Relaxed surfaces of Ba7Nb28O43 (P2/m)

Miller indices refer to the conventional cell with roughly a = 9.4 Å, b = 8.2 Å, c = 13.3 Å, beta = 98.1°. A slab's termination, or an adsorbate's site, needn't be the most stable one. Unless it was free, the lattice is the bulk crystal's, which may come from another functional.

A (001) slab (14 Ba, 56 Nb and 86 O atoms, net moment 2.1 μB), relaxed in r2SCAN with the first 66 atoms held:
156
Lattice="12.5009 0 0 -1.6001 12.3981 0 0 0 28.0109" pbc="T T F"
Nb 2.752 0.292 11.646
O 4.131 1.863 11.647
Nb 5.514 3.432 11.646
Nb 8.203 6.491 11.646
O 9.582 8.062 11.647
Nb 10.964 9.631 11.646
O 8.987 0.271 11.665
Nb 10.388 1.858 11.652
O 11.782 3.45 11.665
O 1.937 6.47 11.665
Nb 3.337 8.057 11.652
O 4.732 9.649 11.665
Ba 6.247 0.003 12.599
O 1.396 1.59 12.607
O 8.977 3.098 12.593
O 4.052 4.611 12.607
Nb 5.454 6.196 12.593
Ba 11.698 6.202 12.599
O 6.847 7.789 12.607
O 1.926 9.297 12.593
O 9.502 10.81 12.607
Nb -1.596 12.395 12.593
O 6.171 2.749 13.529
Nb -0.073 2.764 13.546
O 1.317 4.338 13.539
Nb 7.569 4.336 13.535
Nb 2.7 5.917 13.546
O 8.964 5.926 13.529
O -0.879 8.948 13.529
Nb 5.378 8.963 13.546
Nb 0.518 10.535 13.535
O 6.767 10.537 13.539
O 1.914 12.125 13.529
Nb 8.15 12.116 13.546
O 8.283 0.89 14.471
Ba 3.43 2.48 14.471
Nb 9.681 2.48 14.471
O 11.078 4.069 14.471
O 6.155 5.579 14.471
O 1.232 7.089 14.471
Nb 2.63 8.679 14.471
Ba 8.881 8.679 14.471
O 4.028 10.268 14.471
O -0.895 11.778 14.471
O 5.543 0.622 15.403
Nb 11.792 0.623 15.407
O 0.689 2.21 15.413
Nb 6.933 2.195 15.396
O 3.346 5.233 15.413
Nb 9.611 5.241 15.396
Nb 4.742 6.822 15.407
O 10.994 6.821 15.403
Nb -0.118 8.394 15.396
O 6.139 8.409 15.413
Nb 2.56 11.44 15.396
O 8.797 11.432 15.413
O 2.808 0.349 16.335
O 10.384 1.861 16.349
O 5.464 3.369 16.335
Ba 0.613 4.957 16.343
Nb 6.856 4.963 16.349
O 8.259 6.548 16.335
O 3.334 8.06 16.349
O 10.914 9.568 16.335
Nb -0.194 11.162 16.349
Ba 6.063 11.156 16.343
O 12.391 0.095 7.9
O 5.342 6.296 7.9
O 7.479 1.706 8.023
Nb 8.921 3.148 8.03
O 10.165 4.765 8.025
O 0.426 7.905 8.025
Nb 1.87 9.347 8.03
O 8.187 9.288 8.046
O 3.116 10.961 8.023
O 2.736 3.09 8.051
Nb 1.321 1.694 8.159
Nb 3.939 4.672 8.159
Nb 6.774 7.892 8.157
Nb 9.391 10.869 8.157
Ba 5.013 1.088 8.788
O -0.091 2.9 8.772
O 2.562 5.918 8.772
Ba 10.462 7.288 8.788
O 5.359 9.098 8.774
O 8.014 12.118 8.774
Nb 10.898 1.409 8.872
O 7.514 4.385 8.871
Nb 3.848 7.608 8.872
O 0.464 10.583 8.871
O 2.195 0.924 9.742
Nb 8.268 0.992 9.71
O 4.815 3.904 9.742
Nb 10.975 4.072 9.71
O 7.644 7.125 9.744
Nb 1.217 7.191 9.71
O 10.263 10.104 9.744
Nb 3.925 10.27 9.71
Nb 6.195 5.545 9.81
Nb -0.856 11.743 9.81
O -0.173 5.648 9.873
O 5.279 11.845 9.872
O 11.798 0.619 10.705
Nb 8.269 3.721 10.677
O 4.747 6.817 10.705
Nb 1.218 9.92 10.677
O 6.869 2.141 10.77
Ba 1.921 3.807 10.845
O 9.657 5.311 10.77
O -0.181 8.34 10.77
Ba 7.37 10.007 10.844
O 2.606 11.51 10.77
Nb 1.341 1.455 17.324
O 7.543 1.5 17.263
O 2.763 3.066 17.339
Nb 9.029 3.053 17.323
Nb 4.179 4.682 17.324
O 10.378 4.725 17.263
O 0.492 7.7 17.263
Nb 6.792 7.654 17.324
Nb 1.979 9.252 17.323
O 8.213 9.265 17.339
O 3.328 10.924 17.263
Nb 9.629 10.882 17.324
Ba 4.783 1.291 18.177
O 7.577 4.329 18.232
Ba 10.233 7.49 18.177
O 0.526 10.528 18.232
O 0.035 2.812 18.279
O 2.666 5.804 18.279
O 5.486 9.011 18.279
O 8.117 12.003 18.279
Nb 11.116 1.218 18.377
Nb 4.065 7.417 18.377
Nb 8.327 0.965 19.038
Nb 11.01 4.016 19.038
Nb 1.277 7.164 19.038
Nb 3.959 10.215 19.038
O 2.127 0.973 19.113
O 4.758 3.965 19.113
O -0.009 5.504 19.093
O 7.578 7.172 19.113
O 10.208 10.164 19.113
O 5.441 11.703 19.093
Nb 6.124 5.607 19.17
Nb -0.927 11.806 19.17
Ba 2.169 3.588 19.835
Ba 7.62 9.787 19.835
Nb 8.358 3.643 19.965
Nb 1.307 9.842 19.965
O 11.876 0.55 20.054
O 4.825 6.749 20.054
O 7.703 1.924 20.602
O 9.979 4.511 20.603
O 0.653 8.123 20.603
O 2.928 10.711 20.602

A (111) slab (14 Ba, 56 Nb and 86 O atoms, net moment 2.6 μB), relaxed in r2SCAN with the first 69 atoms held:
156
Lattice="12.5009 0 0 4.0406 15.1012 0 0 0 28.5899" pbc="T T F"
O 10.99 4.991 11.98
O 13.018 12.543 11.972
O 10.212 11.556 12.129
O 8.268 4.052 12.207
Nb 3.968 11.549 12.151
O 5.45 3.054 12.359
Ba 7.471 10.604 12.359
Nb 13.721 10.604 12.359
O 2.633 2.055 12.51
O 4.73 9.652 12.588
Nb 10.973 9.659 12.566
O 12.411 1.116 12.737
O 14.425 8.665 12.745
Nb 6.214 0.959 12.773
Nb 5.387 7.677 12.921
O 11.62 7.684 12.896
O 9.673 0.153 12.97
Nb 2.646 6.727 13.112
Ba 8.899 6.796 13.071
O 8.092 13.276 13.295
O 6.15 5.789 13.362
Nb 12.364 5.775 13.356
O 3.347 4.775 13.509
O 5.358 12.331 13.516
Nb 11.609 12.333 13.513
O 13.028 3.797 13.672
O 15.119 11.387 13.742
Nb 6.879 3.854 13.772
Ba 10.352 2.789 13.871
Nb 3.933 2.827 14.02
Nb 1.306 1.883 14.102
O 7.563 1.894 14.139
O 9.505 9.42 14.051
O 4.75 0.917 14.275
O 6.769 8.45 14.286
Nb 13.014 8.457 14.288
O 5.977 15.011 14.449
O 4.021 7.518 14.511
Nb 12.243 15.038 14.457
Nb 9.495 14.069 14.667
Ba 15.738 14.067 14.675
O 10.904 5.528 14.817
Nb 6.74 13.102 14.895
O 13.005 13.121 14.894
Nb 1.925 4.58 15.056
O 8.176 4.58 15.056
O 10.196 12.131 15.056
O 7.387 11.141 15.218
Nb 13.652 11.16 15.217
O 5.447 3.632 15.295
Ba 4.654 10.195 15.436
Nb 10.897 10.193 15.445
O 12.331 1.642 15.6
Nb 8.149 9.224 15.654
O 14.415 9.25 15.663
Nb 3.337 0.703 15.824
O 9.582 0.71 15.826
O 11.601 8.243 15.837
Nb 2.545 7.278 16.01
O 8.788 7.266 15.973
Nb 12.419 6.334 16.091
O 10.887 14.842 16.061
Ba 5.999 6.372 16.241
Nb 9.472 5.307 16.339
O 3.323 5.363 16.439
O 5.273 12.875 16.37
O 13.004 4.386 16.603
Nb 8.782 11.929 16.598
O 15.034 11.931 16.596
O 2.714 10.142 8.028
O 8.285 9.351 8.472
O 4.065 6.492 8.878
Nb 7.598 5.337 9.002
O 15.872 12.943 8.976
Nb 3.918 11.116 9.245
O 13.095 11.806 9.19
O 13.614 5.359 9.274
Nb 13.938 10.039 9.425
Nb 6.732 10.443 9.351
Ba 10.471 11.267 9.353
O 5.377 2.458 9.644
O 4.939 9.206 9.743
O 2.507 1.439 9.822
Nb 8.99 1.561 9.775
Nb 8.226 8.082 9.834
O 9.289 6.055 9.933
O 14.414 8.05 9.909
O 7.956 11.737 9.94
Nb 2.648 6.131 10.042
Nb 5.526 7.241 10.057
Ba 11.849 7.115 10.196
Nb 14.46 12.762 10.307
O 6.104 5.199 10.385
O 10.841 13.644 10.352
Nb 6.968 3.274 10.63
Nb 3.882 2.133 10.714
O 3.337 4.123 10.667
Nb 9.527 4.172 10.7
O 5.4 11.661 10.707
O 10.595 2.344 10.833
Ba 13.187 3.355 10.859
O 12.296 9.791 10.99
O 7.472 1.288 11.141
O 9.631 8.763 11.128
Nb 3.37 8.955 11.189
O 4.652 0.36 11.446
Nb 10.872 0.33 11.47
O 6.947 7.86 11.514
Nb 12.246 14.451 11.549
Ba 6.023 14.335 11.556
O 13.729 5.969 11.826
Nb 9.569 13.582 11.848
O 15.819 13.609 11.778
Nb 4.698 5.16 11.918
Nb 3.966 3.33 16.716
O 10.186 3.307 16.706
O 12.322 10.976 16.817
Nb 1.282 2.462 17.027
O 6.553 9.11 17.031
Nb 11.107 1.48 17.067
Ba 7.478 2.461 17.137
O 4.808 1.478 17.161
Nb 10.098 8.009 17.384
O 3.93 8.182 17.449
O 1.992 0.504 17.453
O 13.724 7.137 17.575
Ba 12.844 13.648 17.63
O 15.438 14.581 17.579
O 8.047 5.24 17.792
Nb 6.687 13.56 17.769
Nb 9.588 14.708 17.794
Nb 4.028 12.676 17.947
O 10.251 12.717 17.93
O 7.378 11.705 18.095
O 2.651 3.276 18.209
Nb 11.499 4.14 18.216
Ba 14.163 9.73 18.301
Nb 10.695 10.717 18.357
Nb 8.026 9.752 18.465
O 7.063 0.326 18.608
Nb 0.427 0.159 18.718
O 5.51 5.397 18.731
O 11.585 8.854 18.655
Nb 5.21 9.026 18.675
O 4.35 10.866 18.715
O 8.531 7.726 18.799
O 8.128 14.388 18.907
Ba 2.974 5.632 19.228
Nb 9.495 5.771 19.24
Nb 11.994 6.859 19.157
O 12.85 5.095 19.34
Nb 6.721 6.69 19.288
O 10.059 3.952 19.513
O 9.389 10.478 19.7
O 5.164 7.839 20.108
O 10.706 6.741 20.508
